Relaxed structures: P-3m1 La2O2S(0001) on Fm-3m GeTe(111)

2 cells of La2O2S(0001) on 2 of GeTe(111), with [11-20] along [10-1]; the film is strained by +4.0% and +4.0% in the plane and −3.4% along its normal. The learned potential PET-MAD placed the film on the substrate, for up to three pairs of terminations. DFT then relaxed up to 6 Å on each side of the interface, with the rest of the substrate held and the rest of the film rigid, and the same atoms of each slab alone.

The interface (14 Ge, 12 La, 12 O, 6 S and 14 Te atoms), relaxed in r2SCAN+rVV10:
58
Lattice="4.2036 0 0 0 7.2808 0 0 0 57.6" pbc="T T F"
Ge 2.116 6.057 7.109
Te 2.106 1.146 8.499
Te 0.015 4.823 8.48
Ge 0.008 0.042 10.034
Ge 2.106 3.708 10.552
Te 0.004 2.41 12.016
Te 2.103 6.015 12.102
Ge 2.102 1.214 13.784
Ge 0 4.854 13.784
Te 0 0 15.5
Te 2.102 3.64 15.5
Ge 0 2.427 17.216
Ge 2.102 6.067 17.216
Te 2.102 1.214 18.932
Te 0 4.854 18.932
Ge 0 0 20.648
Ge 2.102 3.64 20.648
Te 0 2.427 22.364
Te 2.102 6.067 22.364
Ge 2.102 1.214 24.08
Ge 0 4.854 24.08
Te 4.159 0.057 25.794
Te 2.057 3.666 25.792
Ge 2.296 5.948 27.412
Ge 0.084 2.372 27.618
Te 0.015 4.966 29.203
Te 2.086 1.181 29.263
Ge 2.502 3.44 30.613
O 3.544 2.734 32.067
O 1.395 6.559 32.426
La 1.339 1.542 32.757
La 3.597 5.422 32.755
S 1.409 4.06 34.604
S 3.491 0.466 34.663
La 3.501 2.878 36.504
La 1.4 6.507 36.512
O 1.4 1.658 37.115
O 3.502 5.298 37.115
O 3.498 2.872 38.845
O 1.396 6.512 38.845
La 1.398 1.658 39.45
La 3.5 5.299 39.45
S 3.5 0.443 41.329
S 1.398 4.083 41.329
La 3.501 2.87 43.208
La 1.399 6.511 43.208
O 1.4 1.658 43.814
O 3.502 5.298 43.814
O 3.498 2.872 45.545
O 1.396 6.512 45.545
La 1.39 1.655 46.15
La 3.492 5.295 46.15
S 3.496 0.444 48.054
S 1.394 4.085 48.054
La 3.496 2.869 49.96
La 1.394 6.509 49.96
O 1.397 1.658 50.478
O 3.499 5.298 50.478

The strained slab of P-3m1 La2O2S(0001) alone (12 La, 12 O and 6 S atoms), relaxed in r2SCAN+rVV10:
30
Lattice="4.2036 0 0 0 7.2808 0 0 0 32" pbc="T T F"
O 3.562 2.891 6.904
O 1.32 6.528 6.906
La 1.327 1.667 7.423
La 3.557 5.305 7.422
S 3.488 0.457 9.307
S 1.398 4.095 9.307
La 3.494 2.882 11.184
La 1.392 6.523 11.184
O 1.394 1.669 11.791
O 3.496 5.31 11.791
O 3.492 2.883 13.521
O 1.39 6.523 13.521
La 1.392 1.67 14.126
La 3.494 5.31 14.126
S 3.494 0.454 16.005
S 1.392 4.095 16.005
La 3.495 2.882 17.884
La 1.393 6.522 17.884
O 1.394 1.669 18.49
O 3.496 5.31 18.49
O 3.492 2.883 20.221
O 1.39 6.523 20.221
La 1.384 1.666 20.825
La 3.486 5.306 20.825
S 3.49 0.456 22.73
S 1.388 4.096 22.73
La 3.49 2.88 24.636
La 1.388 6.52 24.636
O 1.391 1.669 25.154
O 3.493 5.31 25.154
